Relaxed structures from a DFT study of an adlayer of MeCp on Hf/N-terminated HfN(100)

They can include metastable forms and reference structures, such as a clean host or a free molecule. Learned potentials proposed many of the starting structures, and made any amorphous part.

A slab (C6H7Hf60N60), relaxed in rev-vdW-DF2 with the first 60 atoms held:
133
Lattice="13.205 0 0 -6.2141 11.6514 0 0 0 27.5" pbc="T T F"
N 0.01 0 6
Hf 8.166 0.388 6
N 3.117 0.777 6
Hf 11.273 1.165 6
N 6.224 1.554 6
Hf 1.175 1.942 6
N 9.331 2.33 6
Hf 4.282 2.719 6
N -0.767 3.107 6
Hf 7.389 3.495 6
N 2.34 3.884 6
Hf 10.496 4.272 6
N 5.447 4.661 6
Hf 0.398 5.049 6
N 8.554 5.437 6
Hf 3.505 5.826 6
N -1.544 6.214 6
Hf 6.613 6.603 6
N 1.563 6.991 6
Hf -3.485 7.379 6
N 4.671 7.768 6
Hf -0.378 8.156 6
N 7.778 8.544 6
Hf 2.729 8.933 6
N -2.32 9.321 6
Hf 5.836 9.71 6
N 0.787 10.098 6
Hf -4.262 10.486 6
N 3.894 10.875 6
Hf -1.155 11.263 6
Hf 0.01 0 8.265
N 8.166 0.388 8.265
Hf 3.117 0.777 8.265
N 11.273 1.165 8.265
Hf 6.224 1.554 8.265
N 1.175 1.942 8.265
Hf 9.331 2.33 8.265
N 4.282 2.719 8.265
Hf -0.767 3.107 8.265
N 7.389 3.495 8.265
Hf 2.34 3.884 8.265
N 10.496 4.272 8.265
Hf 5.447 4.661 8.265
N 0.398 5.049 8.265
Hf 8.554 5.437 8.265
N 3.505 5.826 8.265
Hf -1.544 6.214 8.265
N 6.613 6.603 8.265
Hf 1.563 6.991 8.265
N -3.485 7.379 8.265
Hf 4.671 7.768 8.265
N -0.378 8.156 8.265
Hf 7.778 8.544 8.265
N 2.729 8.933 8.265
Hf -2.32 9.321 8.265
N 5.836 9.71 8.265
Hf 0.787 10.098 8.265
N -4.262 10.486 8.265
Hf 3.894 10.875 8.265
N -1.155 11.263 8.265
Hf 8.136 0.412 10.53
Hf 11.27 1.166 10.534
Hf 1.174 1.943 10.531
Hf 4.313 2.7 10.526
Hf 7.373 3.459 10.53
Hf 10.494 4.268 10.534
Hf 0.397 5.051 10.532
Hf 3.503 5.826 10.532
Hf 6.612 6.602 10.531
Hf -3.485 7.38 10.528
Hf -0.377 8.156 10.53
Hf 2.73 8.932 10.533
Hf 5.839 9.707 10.531
Hf -4.263 10.486 10.53
Hf -1.135 11.296 10.526
N 0.009 0 10.563
N 3.118 0.779 10.572
N 6.223 1.553 10.639
N 9.331 2.329 10.561
N -0.768 3.108 10.561
N 2.35 3.878 10.577
N 5.447 4.657 10.576
N 8.546 5.424 10.576
N -1.546 6.213 10.559
N 1.562 6.992 10.561
N 4.673 7.766 10.56
N 7.779 8.543 10.556
N -2.311 9.334 10.577
N 0.788 10.102 10.575
N 3.884 10.88 10.575
Hf 0.011 0 12.718
Hf 3.119 0.778 12.711
Hf 9.318 2.325 12.725
Hf -0.767 3.105 12.716
Hf 2.325 3.895 12.715
Hf 5.45 4.653 12.717
Hf 8.563 5.458 12.714
Hf -1.534 6.212 12.714
Hf 1.566 6.994 12.718
Hf 4.669 7.765 12.718
Hf 7.77 8.549 12.713
Hf -2.33 9.303 12.718
Hf 0.788 10.107 12.718
Hf 3.91 10.861 12.711
N 8.165 0.389 12.778
N 4.28 2.72 12.78
N 7.389 3.494 12.773
N -1.156 11.263 12.773
N 11.269 1.163 12.857
N 1.181 1.943 12.861
N 10.49 4.271 12.853
N 0.401 5.048 12.864
N 3.508 5.82 12.863
N 6.614 6.594 12.86
N -3.485 7.38 12.857
N -0.38 8.165 12.858
N 2.727 8.939 12.865
N 5.833 9.71 12.864
N -4.254 10.489 12.859
Hf 6.213 1.551 13.304
H 9.477 1.399 15.146
H 9.054 3.168 15.151
C 6.815 0.516 15.53
C 7.379 1.831 15.49
C 6.285 2.752 15.533
C 5.402 0.638 15.61
C 5.078 2.01 15.614
C 8.829 2.177 15.599
H 4.075 2.431 15.635
H 6.379 3.837 15.572
H 1.171 11.24 15.574
H -1.519 11.464 15.634
H 9.166 2.256 16.648

A slab (C6H7Hf60N60), relaxed in rev-vdW-DF2 with the first 60 atoms held:
133
Lattice="13.205 0 0 -6.2141 11.6514 0 0 0 27.5" pbc="T T F"
N 0.01 0 6
Hf 8.166 0.388 6
N 3.117 0.777 6
Hf 11.273 1.165 6
N 6.224 1.554 6
Hf 1.175 1.942 6
N 9.331 2.33 6
Hf 4.282 2.719 6
N -0.767 3.107 6
Hf 7.389 3.495 6
N 2.34 3.884 6
Hf 10.496 4.272 6
N 5.447 4.661 6
Hf 0.398 5.049 6
N 8.554 5.437 6
Hf 3.505 5.826 6
N -1.544 6.214 6
Hf 6.613 6.603 6
N 1.563 6.991 6
Hf -3.485 7.379 6
N 4.671 7.768 6
Hf -0.378 8.156 6
N 7.778 8.544 6
Hf 2.729 8.933 6
N -2.32 9.321 6
Hf 5.836 9.71 6
N 0.787 10.098 6
Hf -4.262 10.486 6
N 3.894 10.875 6
Hf -1.155 11.263 6
Hf 0.01 0 8.265
N 8.166 0.388 8.265
Hf 3.117 0.777 8.265
N 11.273 1.165 8.265
Hf 6.224 1.554 8.265
N 1.175 1.942 8.265
Hf 9.331 2.33 8.265
N 4.282 2.719 8.265
Hf -0.767 3.107 8.265
N 7.389 3.495 8.265
Hf 2.34 3.884 8.265
N 10.496 4.272 8.265
Hf 5.447 4.661 8.265
N 0.398 5.049 8.265
Hf 8.554 5.437 8.265
N 3.505 5.826 8.265
Hf -1.544 6.214 8.265
N 6.613 6.603 8.265
Hf 1.563 6.991 8.265
N -3.485 7.379 8.265
Hf 4.671 7.768 8.265
N -0.378 8.156 8.265
Hf 7.778 8.544 8.265
N 2.729 8.933 8.265
Hf -2.32 9.321 8.265
N 5.836 9.71 8.265
Hf 0.787 10.098 8.265
N -4.262 10.486 8.265
Hf 3.894 10.875 8.265
N -1.155 11.263 8.265
Hf 8.165 0.389 10.533
Hf 11.272 1.165 10.532
Hf 1.174 1.942 10.533
Hf 4.283 2.718 10.532
Hf 7.393 3.502 10.535
Hf 10.492 4.28 10.534
Hf 0.397 5.05 10.533
Hf 3.505 5.826 10.532
Hf 6.621 6.605 10.535
Hf -3.489 7.378 10.483
Hf -0.383 8.154 10.537
Hf 2.729 8.933 10.531
Hf 5.84 9.707 10.535
Hf -4.263 10.478 10.537
Hf -1.157 11.26 10.533
N 3.115 0.771 10.572
N 6.224 1.555 10.564
N 9.332 2.336 10.573
N -0.771 3.11 10.568
N 2.34 3.883 10.568
N 5.451 4.665 10.574
N 8.556 5.441 10.592
N -1.546 6.215 10.585
N 1.561 6.992 10.572
N 4.675 7.766 10.573
N 7.779 8.541 10.583
N -2.323 9.317 10.586
N 0.783 10.095 10.573
N 3.894 10.874 10.568
N -6.202 11.649 10.573
N -3.477 7.373 12.645
Hf 3.119 0.778 12.722
Hf 6.222 1.553 12.717
Hf 9.327 2.328 12.722
Hf -0.764 3.111 12.716
Hf 2.339 3.883 12.72
Hf 5.446 4.657 12.723
Hf 1.563 6.987 12.723
Hf 4.67 7.772 12.722
Hf 0.785 10.102 12.723
Hf 3.894 10.874 12.72
Hf -6.209 11.649 12.723
N 10.497 4.269 12.824
Hf 8.567 5.463 12.796
Hf -1.56 6.231 12.761
N 6.604 6.599 12.831
N -0.373 8.159 12.84
Hf 7.799 8.534 12.773
Hf -2.333 9.301 12.764
N -4.265 10.492 12.837
N 8.165 0.389 12.861
N 11.272 1.167 12.86
N 1.174 1.941 12.859
N 4.282 2.718 12.861
N 7.391 3.502 12.862
N 0.391 5.051 12.869
N 3.505 5.827 12.858
N 2.728 8.932 12.859
N 5.841 9.705 12.87
N -1.159 11.26 12.863
C 8.551 7.755 15.314
C 8.882 6.363 15.368
C -3.445 8.492 15.381
H 10.608 4.102 15.518
C -2.905 6.249 15.499
C -2.37 7.565 15.472
H 7.542 8.162 15.452
H -3.371 9.578 15.486
H 8.173 5.563 15.609
H -1.323 7.82 15.642
H -1.096 5.047 15.675
C -2.165 5.018 15.948
H -2.213 4.926 17.047

A slab (C6H7Hf60N60), relaxed in rev-vdW-DF2 with the first 60 atoms held:
133
Lattice="13.205 0 0 -6.2141 11.6514 0 0 0 27.5" pbc="T T F"
N 0.01 0 6
Hf 8.166 0.388 6
N 3.117 0.777 6
Hf 11.273 1.165 6
N 6.224 1.554 6
Hf 1.175 1.942 6
N 9.331 2.33 6
Hf 4.282 2.719 6
N -0.767 3.107 6
Hf 7.389 3.495 6
N 2.34 3.884 6
Hf 10.496 4.272 6
N 5.447 4.661 6
Hf 0.398 5.049 6
N 8.554 5.437 6
Hf 3.505 5.826 6
N -1.544 6.214 6
Hf 6.613 6.603 6
N 1.563 6.991 6
Hf -3.485 7.379 6
N 4.671 7.768 6
Hf -0.378 8.156 6
N 7.778 8.544 6
Hf 2.729 8.933 6
N -2.32 9.321 6
Hf 5.836 9.71 6
N 0.787 10.098 6
Hf -4.262 10.486 6
N 3.894 10.875 6
Hf -1.155 11.263 6
Hf 0.01 0 8.265
N 8.166 0.388 8.265
Hf 3.117 0.777 8.265
N 11.273 1.165 8.265
Hf 6.224 1.554 8.265
N 1.175 1.942 8.265
Hf 9.331 2.33 8.265
N 4.282 2.719 8.265
Hf -0.767 3.107 8.265
N 7.389 3.495 8.265
Hf 2.34 3.884 8.265
N 10.496 4.272 8.265
Hf 5.447 4.661 8.265
N 0.398 5.049 8.265
Hf 8.554 5.437 8.265
N 3.505 5.826 8.265
Hf -1.544 6.214 8.265
N 6.613 6.603 8.265
Hf 1.563 6.991 8.265
N -3.485 7.379 8.265
Hf 4.671 7.768 8.265
N -0.378 8.156 8.265
Hf 7.778 8.544 8.265
N 2.729 8.933 8.265
Hf -2.32 9.321 8.265
N 5.836 9.71 8.265
Hf 0.787 10.098 8.265
N -4.262 10.486 8.265
Hf 3.894 10.875 8.265
N -1.155 11.263 8.265
Hf 8.187 0.421 10.524
Hf 11.24 1.185 10.527
Hf 1.176 1.94 10.533
Hf 4.281 2.721 10.534
Hf 7.421 3.476 10.525
Hf 10.478 4.238 10.526
Hf 0.399 5.048 10.53
Hf 3.504 5.827 10.534
Hf 6.61 6.604 10.533
Hf -3.486 7.381 10.531
Hf -0.378 8.156 10.528
Hf 2.729 8.933 10.531
Hf 5.838 9.71 10.533
Hf -4.26 10.485 10.531
Hf -1.157 11.263 10.531
N 0 0.006 10.579
N 3.119 0.776 10.561
N 6.225 1.554 10.572
N 9.33 2.331 10.633
N -0.767 3.105 10.577
N 2.338 3.885 10.562
N 5.457 4.655 10.572
N 8.554 5.436 10.57
N -1.551 6.2 10.578
N 1.562 6.992 10.557
N 4.669 7.77 10.563
N 7.779 8.544 10.561
N -2.319 9.32 10.557
N 0.795 10.111 10.578
N 3.896 10.876 10.578
Hf 3.118 0.779 12.719
Hf 6.232 1.552 12.712
Hf -0.783 3.1 12.721
Hf 2.339 3.882 12.719
Hf 5.435 4.669 12.711
Hf 8.557 5.433 12.708
Hf -1.531 6.233 12.718
Hf 1.572 6.985 12.714
Hf 4.671 7.771 12.719
Hf 7.777 8.543 12.718
Hf -2.328 9.325 12.714
Hf 0.776 10.077 12.717
Hf 3.89 10.896 12.723
Hf -6.187 11.641 12.717
N 8.164 0.387 12.761
N 11.274 1.164 12.769
N 7.392 3.497 12.778
N 10.495 4.272 12.771
N 1.168 1.941 12.863
N 4.291 2.718 12.867
N 0.389 5.045 12.857
N 3.508 5.825 12.867
N 6.617 6.595 12.864
N -3.483 7.37 12.859
N -0.378 8.155 12.859
N 2.728 8.943 12.857
N 5.832 9.717 12.863
N -4.264 10.488 12.866
N -1.146 11.266 12.859
Hf 9.317 2.334 13.311
H 6.208 3.543 15.4
H 9.975 0.155 15.518
C 9.645 1.193 15.463
C 8.294 1.652 15.549
C 10.489 2.347 15.5
H 11.578 2.339 15.544
H 7.409 1.016 15.595
C 9.65 3.49 15.61
H 7.269 4.971 15.561
C 8.3 3.067 15.665
H 9.989 4.524 15.659
C 7.109 3.936 15.905
H 6.877 3.984 16.983

A slab (C6H7Hf60N60), relaxed in rev-vdW-DF2 with the first 60 atoms held:
133
Lattice="13.205 0 0 -6.2141 11.6514 0 0 0 27.5" pbc="T T F"
N 0.01 0 6
Hf 8.166 0.388 6
N 3.117 0.777 6
Hf 11.273 1.165 6
N 6.224 1.554 6
Hf 1.175 1.942 6
N 9.331 2.33 6
Hf 4.282 2.719 6
N -0.767 3.107 6
Hf 7.389 3.495 6
N 2.34 3.884 6
Hf 10.496 4.272 6
N 5.447 4.661 6
Hf 0.398 5.049 6
N 8.554 5.437 6
Hf 3.505 5.826 6
N -1.544 6.214 6
Hf 6.613 6.603 6
N 1.563 6.991 6
Hf -3.485 7.379 6
N 4.671 7.768 6
Hf -0.378 8.156 6
N 7.778 8.544 6
Hf 2.729 8.933 6
N -2.32 9.321 6
Hf 5.836 9.71 6
N 0.787 10.098 6
Hf -4.262 10.486 6
N 3.894 10.875 6
Hf -1.155 11.263 6
Hf 0.01 0 8.265
N 8.166 0.388 8.265
Hf 3.117 0.777 8.265
N 11.273 1.165 8.265
Hf 6.224 1.554 8.265
N 1.175 1.942 8.265
Hf 9.331 2.33 8.265
N 4.282 2.719 8.265
Hf -0.767 3.107 8.265
N 7.389 3.495 8.265
Hf 2.34 3.884 8.265
N 10.496 4.272 8.265
Hf 5.447 4.661 8.265
N 0.398 5.049 8.265
Hf 8.554 5.437 8.265
N 3.505 5.826 8.265
Hf -1.544 6.214 8.265
N 6.613 6.603 8.265
Hf 1.563 6.991 8.265
N -3.485 7.379 8.265
Hf 4.671 7.768 8.265
N -0.378 8.156 8.265
Hf 7.778 8.544 8.265
N 2.729 8.933 8.265
Hf -2.32 9.321 8.265
N 5.836 9.71 8.265
Hf 0.787 10.098 8.265
N -4.262 10.486 8.265
Hf 3.894 10.875 8.265
N -1.155 11.263 8.265
Hf 8.167 0.388 10.532
Hf 11.275 1.169 10.534
Hf 1.175 1.948 10.536
Hf 4.28 2.72 10.534
Hf 7.389 3.496 10.533
Hf 10.503 4.276 10.537
Hf 0.398 5.051 10.483
Hf 3.497 5.825 10.534
Hf 6.613 6.603 10.532
Hf -3.481 7.377 10.535
Hf -0.377 8.148 10.535
Hf 2.724 8.927 10.535
Hf 5.834 9.71 10.533
Hf -4.263 10.486 10.532
Hf -1.156 11.264 10.532
N 0.012 0.004 10.574
N 3.114 0.778 10.572
N 6.224 1.554 10.568
N 9.335 2.334 10.572
N -0.764 3.112 10.585
N 2.339 3.885 10.586
N 5.443 4.662 10.569
N 8.558 5.436 10.572
N -1.539 6.213 10.582
N 1.561 6.987 10.592
N 4.666 7.764 10.572
N 7.778 8.544 10.568
N -2.317 9.319 10.573
N 0.784 10.093 10.573
N 3.893 10.874 10.564
N 0.411 5.046 12.644
Hf 0.006 -0.001 12.724
Hf 3.121 0.779 12.723
Hf 6.224 1.555 12.72
Hf 9.332 2.328 12.722
Hf 5.445 4.657 12.717
Hf 8.555 5.442 12.723
Hf 4.67 7.772 12.721
Hf 7.778 8.544 12.72
Hf -2.324 9.318 12.722
Hf 0.789 10.101 12.722
Hf 3.893 10.876 12.718
N 1.175 1.935 12.837
Hf -0.755 3.128 12.766
Hf 2.318 3.891 12.766
N 10.492 4.272 12.841
N 3.509 5.827 12.821
Hf -1.526 6.201 12.768
Hf 1.546 6.969 12.79
N -0.38 8.163 12.835
N 8.166 0.389 12.861
N 11.274 1.17 12.863
N 4.277 2.723 12.871
N 7.389 3.497 12.859
N 6.61 6.602 12.86
N -3.48 7.376 12.87
N 2.724 8.929 12.863
N 5.835 9.71 12.861
N -4.262 10.486 12.858
N -1.156 11.263 12.858
C -0.526 5.747 15.321
C -0.441 4.332 15.36
C 0.804 6.269 15.393
H -1.29 3.651 15.475
C 0.935 3.98 15.457
C 1.707 5.17 15.514
H 3.655 6.127 15.535
H -1.441 6.337 15.46
H 1.32 2.972 15.625
H 1.056 7.31 15.616
H 3.713 4.356 15.699
C 3.136 5.258 15.967
H 3.181 5.354 17.066

A slab (C6H7Hf60N60), relaxed in rev-vdW-DF2 with the first 60 atoms held:
133
Lattice="13.205 0 0 -6.2141 11.6514 0 0 0 27.5" pbc="T T F"
N 0.01 0 6
Hf 8.166 0.388 6
N 3.117 0.777 6
Hf 11.273 1.165 6
N 6.224 1.554 6
Hf 1.175 1.942 6
N 9.331 2.33 6
Hf 4.282 2.719 6
N -0.767 3.107 6
Hf 7.389 3.495 6
N 2.34 3.884 6
Hf 10.496 4.272 6
N 5.447 4.661 6
Hf 0.398 5.049 6
N 8.554 5.437 6
Hf 3.505 5.826 6
N -1.544 6.214 6
Hf 6.613 6.603 6
N 1.563 6.991 6
Hf -3.485 7.379 6
N 4.671 7.768 6
Hf -0.378 8.156 6
N 7.778 8.544 6
Hf 2.729 8.933 6
N -2.32 9.321 6
Hf 5.836 9.71 6
N 0.787 10.098 6
Hf -4.262 10.486 6
N 3.894 10.875 6
Hf -1.155 11.263 6
Hf 0.01 0 8.265
N 8.166 0.388 8.265
Hf 3.117 0.777 8.265
N 11.273 1.165 8.265
Hf 6.224 1.554 8.265
N 1.175 1.942 8.265
Hf 9.331 2.33 8.265
N 4.282 2.719 8.265
Hf -0.767 3.107 8.265
N 7.389 3.495 8.265
Hf 2.34 3.884 8.265
N 10.496 4.272 8.265
Hf 5.447 4.661 8.265
N 0.398 5.049 8.265
Hf 8.554 5.437 8.265
N 3.505 5.826 8.265
Hf -1.544 6.214 8.265
N 6.613 6.603 8.265
Hf 1.563 6.991 8.265
N -3.485 7.379 8.265
Hf 4.671 7.768 8.265
N -0.378 8.156 8.265
Hf 7.778 8.544 8.265
N 2.729 8.933 8.265
Hf -2.32 9.321 8.265
N 5.836 9.71 8.265
Hf 0.787 10.098 8.265
N -4.262 10.486 8.265
Hf 3.894 10.875 8.265
N -1.155 11.263 8.265
Hf 8.165 0.388 10.531
Hf 11.294 1.198 10.525
Hf 1.142 1.962 10.527
Hf 4.283 2.717 10.533
Hf 7.387 3.497 10.534
Hf 10.528 4.253 10.525
Hf 0.38 5.015 10.525
Hf 3.506 5.825 10.53
Hf 6.611 6.604 10.535
Hf -3.488 7.38 10.533
Hf -0.379 8.158 10.531
Hf 2.729 8.933 10.528
Hf 5.836 9.71 10.53
Hf -4.26 10.487 10.533
Hf -1.153 11.262 10.531
N 0.012 0.001 10.578
N 3.107 0.783 10.579
N 6.226 1.552 10.561
N 9.332 2.331 10.571
N -0.768 3.108 10.633
N 2.34 3.881 10.578
N 5.445 4.662 10.562
N 8.564 5.432 10.572
N -1.544 6.213 10.57
N 1.556 6.977 10.578
N 4.67 7.768 10.557
N 7.776 8.546 10.563
N -2.319 9.321 10.561
N 0.788 10.097 10.557
N 3.902 10.888 10.578
Hf 0.007 0.021 12.723
Hf 3.134 0.766 12.717
Hf 6.225 1.555 12.719
Hf 9.338 2.329 12.71
Hf 2.323 3.877 12.721
Hf 5.446 4.659 12.719
Hf 8.542 5.445 12.71
Hf -1.54 6.21 12.708
Hf 1.576 7.01 12.718
Hf 4.679 7.762 12.714
Hf 7.778 8.547 12.719
Hf -2.321 9.32 12.719
Hf 0.779 10.102 12.714
Hf 3.883 10.854 12.717
N 11.271 1.165 12.764
N 1.176 1.941 12.768
N 10.498 4.273 12.779
N 0.398 5.05 12.767
N 8.175 0.391 12.859
N 4.274 2.718 12.863
N 7.398 3.495 12.866
N 3.496 5.822 12.856
N 6.615 6.601 12.868
N -3.481 7.372 12.865
N -0.376 8.147 12.859
N 2.729 8.932 12.859
N 5.835 9.72 12.857
N -4.265 10.494 12.863
N -1.158 11.265 12.866
Hf -0.78 3.114 13.31
H 9.254 4.164 15.428
H -0.01 0.981 15.525
C -0.394 2 15.47
C 0.393 3.196 15.486
H 1.48 3.244 15.535
H -2.96 5.647 15.531
H 10.59 1.711 15.613
C 11.441 2.39 15.566
C -0.505 4.297 15.593
H -0.219 5.347 15.639
C -1.831 3.803 15.668
C 10.141 4.615 15.907
H 9.927 4.681 16.986

A slab (C12H14Hf60N60), relaxed in rev-vdW-DF2 with the first 60 atoms held:
146
Lattice="13.205 0 0 -6.2141 11.6514 0 0 0 27.5" pbc="T T F"
N 0.01 0 6
Hf 8.166 0.388 6
N 3.117 0.777 6
Hf 11.273 1.165 6
N 6.224 1.554 6
Hf 1.175 1.942 6
N 9.331 2.33 6
Hf 4.282 2.719 6
N -0.767 3.107 6
Hf 7.389 3.495 6
N 2.34 3.884 6
Hf 10.496 4.272 6
N 5.447 4.661 6
Hf 0.398 5.049 6
N 8.554 5.437 6
Hf 3.505 5.826 6
N -1.544 6.214 6
Hf 6.613 6.603 6
N 1.563 6.991 6
Hf -3.485 7.379 6
N 4.671 7.768 6
Hf -0.378 8.156 6
N 7.778 8.544 6
Hf 2.729 8.933 6
N -2.32 9.321 6
Hf 5.836 9.71 6
N 0.787 10.098 6
Hf -4.262 10.486 6
N 3.894 10.875 6
Hf -1.155 11.263 6
Hf 0.01 0 8.265
N 8.166 0.388 8.265
Hf 3.117 0.777 8.265
N 11.273 1.165 8.265
Hf 6.224 1.554 8.265
N 1.175 1.942 8.265
Hf 9.331 2.33 8.265
N 4.282 2.719 8.265
Hf -0.767 3.107 8.265
N 7.389 3.495 8.265
Hf 2.34 3.884 8.265
N 10.496 4.272 8.265
Hf 5.447 4.661 8.265
N 0.398 5.049 8.265
Hf 8.554 5.437 8.265
N 3.505 5.826 8.265
Hf -1.544 6.214 8.265
N 6.613 6.603 8.265
Hf 1.563 6.991 8.265
N -3.485 7.379 8.265
Hf 4.671 7.768 8.265
N -0.378 8.156 8.265
Hf 7.778 8.544 8.265
N 2.729 8.933 8.265
Hf -2.32 9.321 8.265
N 5.836 9.71 8.265
Hf 0.787 10.098 8.265
N -4.262 10.486 8.265
Hf 3.894 10.875 8.265
N -1.155 11.263 8.265
Hf 8.168 0.384 10.532
Hf 11.269 1.168 10.529
Hf 1.193 1.972 10.526
Hf 4.253 2.735 10.525
Hf 7.393 3.495 10.529
Hf 10.497 4.274 10.533
Hf 0.433 5.036 10.53
Hf 3.486 5.793 10.526
Hf 6.612 6.601 10.528
Hf -3.47 7.413 10.523
Hf -0.405 8.175 10.533
Hf 2.723 8.928 10.539
Hf 5.834 9.711 10.528
Hf -4.233 10.47 10.524
Hf -1.17 11.229 10.529
N 0.026 0.009 10.583
N 3.118 0.775 10.571
N 6.208 1.547 10.583
N 9.332 2.328 10.554
N -0.763 3.111 10.57
N 2.341 3.881 10.639
N 5.446 4.657 10.565
N 8.562 5.453 10.569
N -1.534 6.211 10.583
N 1.553 6.997 10.567
N 4.662 7.753 10.57
N 7.778 8.547 10.561
N -2.321 9.321 10.637
N 0.787 10.096 10.555
N 3.89 10.873 10.554
Hf 3.12 0.77 12.704
Hf 6.25 1.567 12.707
Hf 9.341 2.333 12.714
Hf -0.758 3.115 12.715
Hf 5.435 4.665 12.71
Hf 8.543 5.414 12.716
Hf -1.563 6.234 12.709
Hf 1.585 6.962 12.714
Hf 4.688 7.788 12.712
Hf 7.784 8.54 12.703
Hf 0.772 10.089 12.72
Hf 3.889 10.877 12.712
Hf 6.974 11.643 12.71
N 1.177 1.936 12.777
N 4.288 2.708 12.78
N 0.4 5.051 12.784
N 3.503 5.823 12.774
N -3.483 7.38 12.776
N -0.383 8.154 12.782
N -4.267 10.495 12.777
N -1.155 11.267 12.775
N 8.156 0.388 12.858
N 11.284 1.167 12.863
N 7.384 3.495 12.864
N 10.501 4.283 12.866
N 6.613 6.603 12.862
N 2.727 8.923 12.855
N 5.841 9.711 12.863
Hf 2.35 3.859 13.299
Hf -2.34 9.331 13.301
H 0.744 6.664 15.072
H 0.903 9.188 15.105
H 2.501 7.11 15.211
H 0.484 10.948 15.219
C 1.173 3.894 15.536
C 3.397 4.476 15.528
C 2.07 5.009 15.493
C -1.793 8.308 15.539
C -1.194 9.609 15.496
C -2.267 10.554 15.532
H 1.545 1.692 15.637
H 4.155 2.381 15.626
C 1.944 2.704 15.612
C 3.308 3.063 15.61
H 0.086 3.961 15.584
H 4.311 5.068 15.563
C 1.699 6.451 15.598
H -1.257 7.362 15.604
H -3.932 7.659 15.634
C -3.203 8.467 15.609
C -3.491 9.847 15.61
C 0.26 9.937 15.613
H -4.485 10.29 15.62
H -2.143 11.637 15.564
H 1.525 6.773 16.641
H 0.608 9.947 16.662

A slab (C12H14Hf60N60), relaxed in rev-vdW-DF2 with the first 60 atoms held:
146
Lattice="13.205 0 0 -6.2141 11.6514 0 0 0 27.5" pbc="T T F"
N 0.01 0 6
Hf 8.166 0.388 6
N 3.117 0.777 6
Hf 11.273 1.165 6
N 6.224 1.554 6
Hf 1.175 1.942 6
N 9.331 2.33 6
Hf 4.282 2.719 6
N -0.767 3.107 6
Hf 7.389 3.495 6
N 2.34 3.884 6
Hf 10.496 4.272 6
N 5.447 4.661 6
Hf 0.398 5.049 6
N 8.554 5.437 6
Hf 3.505 5.826 6
N -1.544 6.214 6
Hf 6.613 6.603 6
N 1.563 6.991 6
Hf -3.485 7.379 6
N 4.671 7.768 6
Hf -0.378 8.156 6
N 7.778 8.544 6
Hf 2.729 8.933 6
N -2.32 9.321 6
Hf 5.836 9.71 6
N 0.787 10.098 6
Hf -4.262 10.486 6
N 3.894 10.875 6
Hf -1.155 11.263 6
Hf 0.01 0 8.265
N 8.166 0.388 8.265
Hf 3.117 0.777 8.265
N 11.273 1.165 8.265
Hf 6.224 1.554 8.265
N 1.175 1.942 8.265
Hf 9.331 2.33 8.265
N 4.282 2.719 8.265
Hf -0.767 3.107 8.265
N 7.389 3.495 8.265
Hf 2.34 3.884 8.265
N 10.496 4.272 8.265
Hf 5.447 4.661 8.265
N 0.398 5.049 8.265
Hf 8.554 5.437 8.265
N 3.505 5.826 8.265
Hf -1.544 6.214 8.265
N 6.613 6.603 8.265
Hf 1.563 6.991 8.265
N -3.485 7.379 8.265
Hf 4.671 7.768 8.265
N -0.378 8.156 8.265
Hf 7.778 8.544 8.265
N 2.729 8.933 8.265
Hf -2.32 9.321 8.265
N 5.836 9.71 8.265
Hf 0.787 10.098 8.265
N -4.262 10.486 8.265
Hf 3.894 10.875 8.265
N -1.155 11.263 8.265
Hf 8.151 0.362 10.531
Hf 11.271 1.173 10.532
Hf 1.17 1.945 10.535
Hf 4.281 2.718 10.532
Hf 7.397 3.494 10.531
Hf 10.496 4.269 10.479
Hf 0.392 5.047 10.534
Hf 3.508 5.824 10.532
Hf 6.615 6.6 10.534
Hf -3.481 7.377 10.536
Hf -0.365 8.186 10.531
Hf 2.697 8.952 10.525
Hf 5.837 9.708 10.53
Hf -4.259 10.486 10.533
Hf -1.124 11.239 10.531
N 0.007 0.003 10.568
N 3.128 0.77 10.575
N 6.226 1.552 10.58
N 9.325 2.322 10.598
N -0.772 3.108 10.568
N 2.335 3.887 10.564
N 5.454 4.656 10.561
N 8.558 5.436 10.576
N -1.539 6.22 10.59
N 1.561 6.99 10.581
N 4.659 7.774 10.575
N 7.783 8.541 10.565
N -2.321 9.319 10.566
N 0.789 10.098 10.639
N 3.895 10.877 10.579
N 10.484 4.275 12.648
Hf 0.012 0.003 12.72
Hf 3.101 0.789 12.71
Hf 6.224 1.54 12.718
Hf 2.341 3.881 12.719
Hf 5.449 4.662 12.713
Hf 1.56 7.002 12.719
Hf 4.686 7.754 12.713
Hf 7.773 8.543 12.716
Hf -2.303 9.322 12.727
Hf 3.888 10.87 12.714
N 8.171 0.392 12.78
N 11.267 1.153 12.837
Hf 9.359 2.37 12.785
Hf -0.776 3.115 12.754
N 7.386 3.485 12.823
N 0.403 5.058 12.841
Hf 8.566 5.434 12.753
Hf -1.564 6.17 12.756
N -3.478 7.387 12.829
N -0.379 8.151 12.773
N 2.73 8.931 12.78
N -1.153 11.261 12.779
N 1.172 1.944 12.878
N 4.287 2.713 12.866
N 3.503 5.83 12.862
N 6.615 6.599 12.879
N 5.83 9.709 12.86
N -4.258 10.486 12.859
Hf 0.796 10.098 13.311
H -2.003 8.395 15.108
H -2.482 10.146 15.195
C -1.78 3.575 15.328
C 10.092 3.066 15.403
C -1.853 4.991 15.37
H -0.869 2.977 15.453
H 7.248 3.219 15.542
C 9.197 4.17 15.529
C 9.979 5.354 15.475
H -0.996 5.662 15.479
C 0.765 8.891 15.523
C -0.366 9.768 15.49
C 0.145 11.103 15.546
H 5.751 0.355 15.59
H 9.838 2.027 15.631
H 9.598 6.364 15.639
H 0.717 7.802 15.565
H 2.961 9.301 15.636
C -1.802 9.369 15.602
C 1.942 9.681 15.612
C 1.559 11.038 15.626
H 8.446 0.24 15.654
H 7.189 4.988 15.699
C 7.765 4.089 15.976
H -2.121 9.227 16.65
H 7.712 3.997 17.075
